Relaxed structures: amorphous Sb32Ge18Ga10S40

A learned potential made each cell by melting and quenching, and DFT then relaxed it at 0 K.

A cell of the glass, with its volume free (10 Ga, 18 Ge, 40 S and 32 Sb atoms), relaxed in r2SCAN+rVV10:
100
Lattice="13.8393 0 0 0 13.8393 0 0 0 13.8393" pbc="T T T"
Sb 9.347 6.809 0.037
S 2.755 12.996 0.015
Sb 12.766 5.14 0.426
Sb 2.582 2.75 0.557
Sb 11.373 10.615 0.965
Ga 8.126 12.522 1.044
S 7.439 3.578 1.137
S 5.915 12.224 1.176
Sb 6.234 6.958 1.363
S 0.444 2.104 1.549
S 12.262 12.941 1.529
Sb 0.43 7.974 1.701
Sb 2.305 5.646 1.815
S 9.103 10.589 1.782
Sb 2.741 9.725 1.871
S 11.004 2.712 2.155
S 10.075 6.248 2.325
Ga 8.744 2.451 2.511
Ge 4.019 7.511 2.67
S 8.751 0.141 2.779
Sb 4.04 1.576 2.764
Ga 11.037 0.477 2.865
Sb 0.731 12.471 3.005
S 4.936 4.067 3.517
Sb 8.093 7.106 3.608
Sb 1.269 1.426 3.804
S 1.533 4.654 3.971
Sb 5.685 10.622 4.011
Sb 13.626 7.203 4.385
Ge 6.941 4.751 4.601
S 8.538 3.138 4.72
Sb 3.354 12.243 4.68
Sb 11.882 9.457 4.838
S 11.733 1.112 4.906
Ge 3.98 7.269 5.083
Sb 6.884 12.875 5.307
Sb 9.322 11.438 5.36
Sb 3.513 4.674 5.539
Sb 13.413 11.755 5.561
Ge 1.824 8.24 5.729
S 4.671 1.702 5.901
Sb 6.186 8.475 5.947
Ge 11.147 13.211 6.239
S 9.462 6.191 6.58
Ge 8.531 1.554 6.65
S 6.191 4.756 6.732
Sb 2.173 10.66 6.729
Sb 3.571 13.769 7.198
Ge 6.277 2.49 7.328
S 12.859 5.112 7.305
Sb 11.436 9.086 7.699
Ge 11.209 6.442 7.916
S 1.459 7.878 7.931
Ge 4.772 9.936 7.873
Sb 8.996 10.519 7.982
Sb 5.969 12.364 7.973
S 9.551 3.166 8.082
S 13.723 0.763 8.297
Ge 11.578 0.155 8.606
Ge 8.419 5.528 8.634
Ga 0.681 5.888 8.623
S 2.268 4.286 8.778
Sb 6.602 8.144 8.969
Sb 13.511 10.544 9.027
S 4.646 6.634 9.131
S 5.103 2.271 9.215
S 8.168 0.179 9.574
S 10.318 6.099 9.905
Sb 9.989 1.777 10.06
S 2.357 11.947 10.239
Ga 0.263 1.507 10.395
Ge 12.023 12.317 10.453
Sb 3.397 9.762 10.608
S 13.751 6.781 10.681
S 12.852 3.429 10.774
Ge 2.473 3.867 10.948
Ge 0.818 9.018 10.917
S 2.386 1.666 11.134
Ga 7.862 12.452 11.225
Ga 6.043 2.601 11.267
S 7.935 3.904 11.323
S 9 10.412 11.288
S 5.673 11.902 11.318
Ga 4.777 6.477 11.372
S 6.748 7.579 11.731
S 13.363 13.621 11.841
Ge 0.371 4.835 11.948
S 4.446 4.273 12.024
Ga 1.353 12.181 12.265
Ge 10.58 11.58 12.352
S 3.127 7.143 12.831
S 0.243 10.197 12.815
S 11.595 6.895 12.981
S 9.155 13.373 12.981
S 5.898 1.313 13.094
Ga 4.925 13.129 13.078
Ge 3.777 9.28 13.271
Ge 8.918 4.171 13.354
Sb 11.281 2.774 13.464
Sb 6.461 9.35 13.555

A cell of the glass, with its volume free (10 Ga, 18 Ge, 40 S and 32 Sb atoms), relaxed in r2SCAN+rVV10:
100
Lattice="13.826 0 0 0 13.826 0 0 0 13.826" pbc="T T T"
Ga 6.3 2.52 0.225
Ga 4.732 6.232 0.261
S 6.79 11.665 0.252
S 12.995 7.705 0.443
S 1.029 12.142 0.351
S 9.492 9.187 0.505
Ga 5.435 9.737 0.47
Sb 1.428 9.127 0.569
S 2.69 3.816 0.745
Ga 10.211 3.439 0.965
S 9.994 12.848 0.965
S 9.653 5.639 1.175
Ga 8.672 11.139 1.501
Ga 11.476 8.886 1.668
Ge 1.188 2.504 1.76
Sb 13.632 5.655 1.97
S 2.543 0.758 2.239
S 5.95 2.485 2.422
S 4.825 5.764 2.415
S 4.251 9.446 2.351
S 12.574 10.741 2.411
Ge 0.955 12.997 2.455
S 12.937 0.394 2.598
Ga 11.289 12.667 2.759
Ge 11.096 5.86 2.891
S 10.252 2.369 2.968
Sb 7.25 0.525 3.199
Ge 8.038 8.124 3.196
Ge 5.468 7.714 3.359
S 7.95 10.473 3.489
S 0.801 7.283 3.584
S 10.942 7.963 3.65
S 0.528 3.501 3.683
Sb 4.803 12.961 3.693
S 1.368 11.702 4.205
Ge 10.106 4.146 4.334
S 7.877 4.47 4.545
Ge 13.463 10.047 4.555
S 10.255 12.869 4.741
S 3.166 4.911 5.266
Sb 3.434 0.967 5.486
Sb 0.035 1.646 5.49
Ge 1.392 6.274 5.53
Ge 4.309 6.862 5.533
S 7.911 8.113 5.591
Sb 5.322 10.999 5.675
Ge 11.246 11.225 5.902
Sb 7.897 1.239 5.981
Ga 7.715 5.909 6.263
Sb 11.662 3.368 6.38
S 2.582 8.001 6.448
Ge 9.734 9.112 6.626
S 11.364 7.513 6.96
Sb 7.491 12.34 7.043
Sb 3.305 12.447 7.173
S 5.725 6.339 7.298
Sb 5.453 1.77 7.386
Sb 13.508 5.353 7.428
Sb 13.617 13.086 7.714
Sb 1.136 2.883 7.915
S 9.018 4.981 7.924
Sb 0.533 10.365 7.956
Ge 10.804 1.451 8.174
Sb 10.799 12.35 8.278
S 8.707 8.703 8.722
Ga 10.122 6.914 8.777
Sb 5.063 4.26 8.851
Sb 5.492 13.019 9.034
S 5.637 10.318 9.224
Sb 11.904 9.936 9.439
Sb 8.447 1.552 9.582
Ge 7.708 4.165 9.679
Sb 12.722 2.571 9.818
Ge 1.836 10.916 10.185
S 3.95 7.431 10.333
Ge 3.874 9.631 10.29
Sb 13.589 13.723 10.524
Sb 2.639 13.425 10.69
S 10.87 6.187 10.755
S 0.166 7.883 10.806
S 1.621 4.598 10.906
Sb 7.157 7.969 11.199
Ge 4.38 2.736 11.418
Ga 2.034 6.751 11.399
Sb 7.712 12.025 11.746
Sb 8.724 5.569 11.777
Sb 12.235 11.431 11.836
Sb 9.477 9.636 11.85
Ge 0.529 9.783 11.947
Sb 9.598 0.577 12.032
S 5.523 1.026 12.507
Ge 2.075 3.033 12.515
S 3.865 10.355 12.738
S 5.554 4.427 12.792
S 8.601 2.411 13.435
Sb 13.527 1.771 13.473
Sb 3.378 12.787 13.508
S 12.127 3.771 13.559
S 2.506 6.936 13.652
S 6.448 7.779 13.678

A cell of the glass, with its volume free (10 Ga, 18 Ge, 40 S and 32 Sb atoms), relaxed in r2SCAN+rVV10:
100
Lattice="13.8302 0 0 0 13.8302 0 0 0 13.8302" pbc="T T T"
Sb 1.923 3.581 0.046
Ge 5.555 1.057 0.088
S 11.086 12.66 0.094
Sb 10.949 6.926 0.444
Ge 11.017 10.481 0.431
Ge 0.973 11.914 0.421
S 8.835 9.776 0.583
S 5.471 10.828 0.551
Sb 11.88 4.241 0.7
S 2.857 13.133 1.024
Sb 7.003 12.76 1.056
Sb 6.544 6.805 1.273
S 7.76 4.666 1.541
S 1.948 9.805 1.493
Sb 9.199 1.502 1.739
Sb 0.466 5.378 1.739
Sb 3.971 5.608 1.856
S 12.462 9.655 1.892
Sb 5.297 3 2.112
Ge 11.154 13.616 2.135
Ge 3.928 10.746 2.214
Sb 13.635 0.599 2.636
Sb 7.965 8.869 2.778
S 3.062 2.123 2.856
Ge 10.703 3.325 2.922
Sb 10.272 7.254 3.229
S 4.416 8.792 3.372
Ge 8.965 4.973 3.466
S 10.385 12.064 3.619
Sb 6.734 12.543 3.879
Ge 7.806 1.17 4.043
Ge 0.459 4.085 4.032
Ga 12.289 10.774 3.963
Sb 3.839 12.791 4.006
S 3.815 5.579 4.299
S 0.383 11.912 4.306
Sb 12.416 2.341 4.666
Ge 6.176 2.912 4.754
Sb 2.874 3.371 4.997
Sb 1.408 8.35 5.047
S 7.463 4.797 5.091
Sb 13.259 6.194 5.253
Sb 5.365 9.302 5.571
S 9.244 1.136 5.745
S 11.702 9.591 5.809
Ge 9.803 12.71 6.023
S 3.837 11.265 6.076
Ga 0.174 12.691 6.462
S 1.381 0.791 6.614
S 11.904 13.63 6.797
Sb 10.816 4.949 6.851
Sb 3.525 7.399 6.873
Ge 13.694 9.356 6.932
S 4.743 0.872 7.052
S 7.388 7.394 7.288
Sb 0.813 5.457 7.617
Ga 5.004 12.51 7.758
Ge 6.651 2.033 7.955
S 0.561 11.151 8.022
S 7.148 11.972 8.036
Sb 12.814 3.296 8.132
S 5.318 4.103 8.206
Sb 10.819 7.461 8.237
Ga 2.794 0.792 8.379
Ga 7.072 5.604 8.602
S 3.333 8.915 8.862
Ge 6.672 8.943 8.948
Sb 13.521 7.742 9.038
S 10.783 11.197 8.977
Ga 11.371 13.397 9.049
S 8.946 4.346 9.075
S 9.579 0.908 9.333
S 3.276 12.513 9.281
Ga 7.922 13.287 9.759
S 2.405 2.296 9.985
Ga 4.111 3.734 10.18
S 6.136 0.939 10.272
S 2.631 5.617 10.317
Ge 10.305 5.843 10.299
S 8.795 8.848 10.28
S 6.156 6.905 10.384
S 13.014 0.22 10.451
Ga 3.871 7.541 10.561
Sb 12.525 4.302 10.824
Ge 9.84 10.76 10.885
Sb 4.109 11.936 11.635
S 8.304 12.121 11.706
Sb 11.746 1.736 11.908
Ge 1.045 5.396 12.029
Sb 7.142 2.34 12.098
S 5.334 4.018 12.061
S 1.791 11.041 12.051
S 11.486 9.842 12.164
Sb 7.45 8.121 12.382
Sb 8.953 5.722 12.608
S 0.422 7.476 12.668
S 4.12 8.117 12.707
Ge 3.269 0.486 12.857
Ga 2.122 8.985 13.122
Sb 0.2 1.324 13.618

A cell of the glass, with its volume free (10 Ga, 18 Ge, 40 S and 32 Sb atoms), relaxed in r2SCAN+rVV10:
100
Lattice="13.7695 0 0 0 13.7695 0 0 0 13.7695" pbc="T T T"
S 1.924 0.154 0.046
Sb 12.873 8.35 0.313
Sb 0.261 10.966 0.291
Ga 1.375 2.311 0.411
Ga 5.186 3.328 0.386
Sb 3.685 7.545 0.445
Sb 3.138 10.429 0.673
Ga 9.748 0.574 1.255
Ga 6.157 13.29 1.259
S 9.221 2.774 1.777
Sb 6.257 7.611 1.851
S 11.646 13.648 2.21
Sb 9.694 9.906 2.275
S 4.24 13.298 2.396
Sb 12.505 5.543 2.539
S 8.09 13.294 2.51
S 1.294 3.139 2.615
S 5.227 3.545 2.584
S 2.503 6.513 2.554
Ge 10.199 7.143 2.677
S 8.342 5.814 2.884
Sb 6.874 10.106 3.003
Ga 3.241 4.358 3.216
Ge 10.942 3.436 3.371
S 3.056 10.005 3.766
S 0.771 12.598 4.01
S 13.216 9.255 4.091
Ga 3.318 7.824 4.246
Sb 11.289 0.856 4.423
Ge 0.311 1.961 4.488
Sb 4.776 0.402 4.582
Sb 8.053 0.928 4.581
Ge 9.37 4.888 4.731
Ge 1.138 10.541 4.782
S 5.382 7.221 4.9
S 10.318 7.082 5.047
Sb 9.753 10.527 5.169
Ge 2.03 0.255 5.301
S 3.486 3.821 5.394
Ge 6.68 9.059 5.565
Sb 12.864 7.231 5.705
Sb 5.445 11.594 5.916
Ge 8.008 12.417 5.97
S 1.994 7.385 6.081
Ge 13.652 3.4 6.592
Sb 7.358 4.667 6.614
Sb 11.74 12.074 6.57
Ga 2.775 5.325 6.833
S 11.707 4.578 6.857
S 1.497 10.596 7.027
S 13.06 1.427 7.505
Ge 1.876 12.81 7.595
Ge 3.54 8.474 7.66
Sb 9.479 8.74 7.687
S 4.63 1.157 7.77
S 8.178 2.557 7.772
Sb 12.299 9.275 7.836
Sb 9.455 13.01 8.099
S 1.117 4.54 8.162
S 4.496 6.135 8.17
Ge 9.087 6.048 8.29
Sb 4.465 12.524 8.449
Ge 6.386 1.86 8.964
Sb 11.059 4.42 9.308
S 1.994 8.002 9.367
Ge 9.137 10.7 9.452
Ge 6.411 8.176 9.614
Sb 13.153 2.098 9.866
Sb 12.444 6.878 9.903
S 6.984 0.097 10.172
S 5.419 3.48 10.158
Ge 3.416 6.47 10.164
S 8.067 6.457 10.348
Sb 0.791 13.064 10.27
S 11.16 0.841 10.42
S 7.19 10.272 10.577
Sb 11.557 10.787 10.591
Sb 2.21 4.137 10.97
Ga 7.115 4.528 11.175
Sb 0.944 10.317 11.222
S 4.986 7.478 11.413
S 8.841 3.01 11.575
Sb 3.755 10.88 11.614
Sb 3.188 0.038 11.693
Ge 0.124 5.684 11.848
Sb 10.889 8.348 11.875
Ga 7.756 1.067 12.062
Sb 12.202 13.168 12.164
S 1.032 7.518 12.793
S 9.34 13.492 12.989
S 10.484 5.506 13.165
Sb 8.335 10.321 13.21
S 12.992 2.541 13.391
S 6.704 4.937 13.421
S 5.919 1.263 13.461
S 2.991 3.933 13.452
S 7.593 8.033 13.548
S 6.208 11.523 13.601
Ga 8.882 4.042 13.682
Ge 12.559 4.744 13.736

A cell of the glass, with its volume free (10 Ga, 18 Ge, 40 S and 32 Sb atoms), relaxed in r2SCAN+rVV10:
100
Lattice="13.9372 0 0 0 13.9372 0 0 0 13.9372" pbc="T T T"
Sb 2.045 5.692 0.1
Sb 1.023 9.539 0.373
Sb 8.711 0.009 0.638
S 8.431 4.222 0.981
S 4.894 4.601 1.098
Sb 5.305 7.775 1.136
S 10.383 12.112 1.069
S 12.039 4.112 1.161
Sb 10.742 7.314 1.723
Ge 8.875 10.589 1.66
Sb 3.964 1.422 1.776
Ge 5.351 10.427 1.835
Sb 0.918 12.105 1.786
Sb 2.724 7.327 2.446
Sb 1.503 2.7 2.538
S 9.898 1.308 2.731
S 7.158 11.51 2.796
Sb 7.195 6.719 2.984
Sb 13.32 7.315 2.981
Ga 8.596 3.137 3.086
S 9.936 9.246 3.105
Ge 11.616 2.975 3.273
Sb 3.292 11.506 3.276
Ge 5.479 4.641 3.364
S 6.515 2.696 3.821
Sb 13.357 10.09 3.815
Sb 2.728 4.814 4.142
S 10.05 4.466 4.169
Sb 4.288 0.02 4.294
Sb 1.554 0.749 4.73
Sb 2.047 9.435 4.905
Ge 0.252 5.79 5.041
Sb 6.445 8.497 5.067
S 11.838 13.284 5.543
S 4.384 7.329 5.846
Ge 12.094 11.065 6.053
Sb 13.204 3.514 6.16
Sb 2.111 2.957 6.491
S 8.473 12.443 6.52
S 7.671 6.999 6.636
S 0.857 7.297 6.687
S 10.927 7.527 6.683
Sb 9.66 10.078 6.669
S 9.523 1.946 6.845
S 5.308 4.017 6.992
S 3.282 12.526 7.038
Ge 10.206 13.792 6.973
Ge 5.684 6.146 7.261
Ge 1.94 10.761 7.28
S 5.437 0.954 7.782
Ga 12.894 7.662 7.794
Ge 13.591 11.298 8.018
S 6.34 10.208 8.079
Ga 10.108 6.638 8.633
Ge 13.31 4.253 8.726
S 2.953 9.281 8.73
S 8.803 4.751 8.777
Ge 3.829 13.816 8.806
Ga 10.025 2.74 8.886
Ge 7.639 12.123 8.864
Ge 5.801 2.904 9.063
S 10.729 13.321 9.122
Sb 1.917 5.003 9.159
S 13.134 9.438 9.263
Sb 13.249 13.631 9.324
S 5.384 6.706 9.357
S 12.281 6.218 9.513
Ga 6.87 8.395 9.494
Sb 9.916 10.633 9.52
S 2.202 1.157 9.616
Ga 4.697 10.501 9.686
S 12.05 2.741 9.852
S 9.064 8.139 10.066
Ge 3.413 3.052 10.286
Ga 1.231 9.1 10.383
S 4.412 12.545 10.551
S 8.804 2.072 10.881
Ga 8.418 4.458 11.091
Ge 1.355 6.787 11.085
Ge 6.655 0.63 11.241
S 5.766 9.33 11.365
S 6.408 4.955 11.851
Sb 12.938 12.356 11.902
Sb 1.604 11.141 11.996
S 0.259 2.668 12.145
S 8.027 12.698 12.054
S 10.22 5.275 12.175
S 3.268 6.945 12.347
Sb 10.534 1.283 12.679
Sb 13.358 6.119 12.839
Ga 6.783 10.916 12.768
Sb 2.564 2.889 12.926
S 6.294 1.457 13.4
Sb 12.246 8.749 13.528
Sb 13.613 0.78 13.627
Ga 6.523 3.695 13.692
Ge 10.334 3.713 13.763
Sb 2.472 13.777 13.81
S 8.152 9.414 13.855
S 4.937 11.587 13.9

A cell of the glass, with its volume free (10 Ga, 18 Ge, 40 S and 32 Sb atoms), relaxed in r2SCAN+rVV10:
100
Lattice="13.8151 0 0 0 13.8151 0 0 0 13.8151" pbc="T T T"
S 3.792 9.12 0.036
Sb 8.269 2.231 0.19
Ge 5.873 0.912 0.258
Ge 1.373 6.216 0.532
S 6.346 6.938 0.535
Ga 8.31 5.798 0.573
S 6.423 11 1.054
Sb 9.238 10.39 1.182
S 11.524 0.429 1.381
S 4.136 3.804 1.445
Ge 11.841 6.07 1.436
Sb 1.747 8.745 1.354
S 1.062 2.429 1.502
S 11.901 10.457 1.519
S 9.861 7.072 1.704
S 11.157 3.873 1.872
S 7.632 3.966 1.883
Ge 9.302 0.765 2.25
Ge 2.14 4.501 2.203
Ga 12.727 2.217 2.256
S 5.329 0.626 2.413
Ga 12.247 12.407 2.714
Ga 5.643 12.256 2.783
S 13.295 6.694 2.895
S 0.627 12.697 2.994
Ge 9.148 12.264 3.066
Ga 9.387 3.859 3.394
S 2.824 7.536 3.365
Sb 5.261 8.068 3.445
S 3.911 11.054 3.658
S 5.741 5.694 3.808
S 8.152 8.723 4.125
S 9.391 1.793 4.242
S 12.977 2.053 4.472
S 10.872 12.197 4.489
S 7.365 12.32 4.467
S 2.608 1.227 4.593
Ge 0.578 0.321 4.688
Sb 10.261 7.604 4.856
Sb 2.581 4.784 5.005
S 9.262 5.271 5.247
Ga 7.675 10.323 5.638
Ga 6.945 5.457 5.667
Sb 13.586 9.871 5.667
Ge 3.985 11.663 5.793
Sb 0.98 7.125 5.874
Sb 4.46 0.493 6.137
Ge 4.95 8.198 6.159
S 6.305 3.362 6.346
Sb 12.492 5.488 6.379
S 13.724 13.13 6.59
Sb 0.651 3.44 6.789
S 5.629 10.353 6.851
Sb 11.797 0.899 7.242
S 6.67 7.126 7.176
Sb 2.06 10.512 7.232
S 9.146 10.546 7.281
Ga 7.796 2.146 7.379
Ge 10.126 8.517 7.445
S 7.058 0.032 7.738
Sb 2.951 7.735 7.922
S 9.671 2.859 8.278
Sb 3.621 4.737 8.308
Sb 12.394 9.67 8.302
Sb 2.682 0.719 8.397
S 10.59 13.183 8.748
Sb 9.244 6.484 8.96
Sb 11.854 5.308 9.202
Sb 13.773 7.421 9.423
Sb 1.139 4.44 9.6
Sb 13.44 1.604 9.669
Sb 2.507 11.964 9.674
Ge 6.377 0.222 9.893
Ga 9.977 1.22 9.925
Sb 6.064 5.413 10.034
Sb 4.489 2.04 10.206
Sb 13.586 12.599 10.313
Sb 8.626 10.81 10.532
S 5.562 7.811 10.751
Sb 5.862 11.601 10.843
S 8.037 1.149 11.098
S 11.642 1.939 11.306
Ge 9.312 7.229 11.497
Ge 3.218 8.204 11.814
Ge 12.96 7.901 11.894
S 10.915 8.807 11.999
S 5.985 4.11 12.126
Sb 7.328 8.813 12.296
S 9.441 5.216 12.484
S 2.924 5.913 12.576
S 0.38 9.639 12.666
S 3.203 12.825 12.701
Ge 3.711 1.292 12.77
Ge 1.255 2.231 12.933
Sb 9.382 12.392 12.869
Sb 13.038 5.454 12.958
Sb 0.758 13.253 12.981
Ge 12.503 11.223 13.156
Ge 6.732 12.553 13.221
Ga 4.863 5.298 13.716
